Relaxed structures from a DFT study of Ru on Mo's site in Mo (Im-3m)

They can include metastable forms and reference structures, such as a clean host or a free molecule. Learned potentials proposed many of the starting structures, and made any amorphous part.

A periodic cell (Mo127Ru), relaxed in PBEsol:
128
Lattice="0 12.5188 0 12.5188 0 0 0 0 -12.5188" pbc="T T T"
Mo 12.517 12.509 -12.496
Mo 1.58 1.588 -10.958
Mo 10.946 1.586 -10.958
Mo 1.578 10.955 -10.958
Mo 10.946 10.954 -10.958
Mo 4.698 1.575 -10.948
Mo 7.828 1.574 -10.948
Mo 1.568 4.705 -10.948
Mo 4.698 4.704 -10.949
Mo 7.828 4.704 -10.949
Mo 10.958 4.705 -10.947
Mo 1.567 7.836 -10.948
Mo 4.697 7.835 -10.948
Mo 7.828 7.835 -10.948
Mo 10.957 7.835 -10.948
Mo 4.697 10.965 -10.947
Mo 7.828 10.965 -10.948
Mo 3.125 3.118 -9.399
Mo 6.258 3.12 -9.399
Mo 9.39 3.117 -9.398
Mo 12.517 3.085 -9.398
Mo 3.127 6.25 -9.398
Mo 6.257 6.25 -9.398
Mo 9.387 6.25 -9.399
Mo 12.517 6.25 -9.398
Mo 3.124 9.383 -9.399
Mo 6.257 9.379 -9.399
Mo 9.39 9.383 -9.399
Mo 12.517 9.412 -9.399
Mo 3.094 12.51 -9.399
Mo 6.258 12.51 -9.398
Mo 9.421 12.509 -9.398
Ru 12.514 12.495 -9.411
Mo 1.579 1.586 -7.806
Mo 4.698 1.575 -7.819
Mo 7.827 1.576 -7.819
Mo 10.945 1.587 -7.806
Mo 1.567 4.705 -7.819
Mo 4.696 4.704 -7.819
Mo 7.827 4.704 -7.819
Mo 10.957 4.705 -7.819
Mo 1.568 7.834 -7.819
Mo 4.698 7.835 -7.819
Mo 7.829 7.836 -7.819
Mo 10.958 7.835 -7.819
Mo 1.58 10.953 -7.806
Mo 4.698 10.964 -7.819
Mo 7.828 10.965 -7.819
Mo 10.947 10.955 -7.807
Mo 3.13 3.123 -6.267
Mo 6.258 3.12 -6.268
Mo 9.386 3.122 -6.266
Mo 12.518 3.118 -6.271
Mo 9.387 6.249 -6.269
Mo 3.128 6.251 -6.269
Mo 6.257 6.25 -6.268
Mo 12.517 6.25 -6.269
Mo 3.13 9.378 -6.266
Mo 6.257 9.38 -6.269
Mo 9.384 9.377 -6.265
Mo 12.516 9.383 -6.272
Mo 3.125 12.51 -6.272
Mo 6.257 12.509 -6.269
Mo 9.39 12.509 -6.272
Mo 12.517 12.51 -6.304
Mo 1.568 1.574 -4.688
Mo 4.697 1.574 -4.69
Mo 7.828 1.575 -4.69
Mo 10.957 1.575 -4.688
Mo 1.568 4.704 -4.69
Mo 4.696 4.703 -4.69
Mo 7.828 4.704 -4.69
Mo 10.957 4.704 -4.689
Mo 1.568 7.834 -4.69
Mo 4.697 7.835 -4.69
Mo 7.829 7.835 -4.69
Mo 10.957 7.835 -4.69
Mo 1.568 10.964 -4.688
Mo 4.698 10.963 -4.689
Mo 7.828 10.964 -4.69
Mo 10.958 10.965 -4.689
Mo 3.127 3.12 -3.139
Mo 6.257 3.122 -3.139
Mo 9.387 3.12 -3.139
Mo 12.516 3.12 -3.139
Mo 12.517 6.25 -3.139
Mo 3.13 6.25 -3.139
Mo 6.258 6.251 -3.139
Mo 9.385 6.25 -3.139
Mo 3.127 9.38 -3.139
Mo 6.258 9.378 -3.139
Mo 9.388 9.381 -3.139
Mo 12.517 9.379 -3.14
Mo 3.127 12.509 -3.14
Mo 6.257 12.51 -3.139
Mo 9.387 12.509 -3.139
Mo 12.517 12.51 -3.139
Mo 1.569 1.576 -1.559
Mo 4.698 1.574 -1.559
Mo 7.829 1.574 -1.559
Mo 10.958 1.575 -1.559
Mo 1.568 4.704 -1.559
Mo 4.697 4.703 -1.558
Mo 7.829 4.703 -1.558
Mo 10.957 4.704 -1.559
Mo 1.567 7.835 -1.559
Mo 4.696 7.835 -1.558
Mo 7.828 7.835 -1.558
Mo 10.957 7.835 -1.558
Mo 1.567 10.965 -1.558
Mo 4.697 10.963 -1.559
Mo 7.828 10.963 -1.559
Mo 10.957 10.965 -1.558
Mo 3.13 3.123 -0.011
Mo 6.257 3.12 -0.009
Mo 9.384 3.124 -0.011
Mo 12.516 3.117 -0.006
Mo 3.127 6.249 -0.009
Mo 12.517 6.249 -0.01
Mo 6.258 6.251 -0.012
Mo 9.388 6.25 -0.009
Mo 3.132 9.376 -0.013
Mo 6.258 9.381 -0.008
Mo 9.384 9.376 -0.013
Mo 12.517 9.383 -0.006
Mo 3.124 12.509 -0.006
Mo 6.258 12.51 -0.009
Mo 9.391 12.509 -0.006
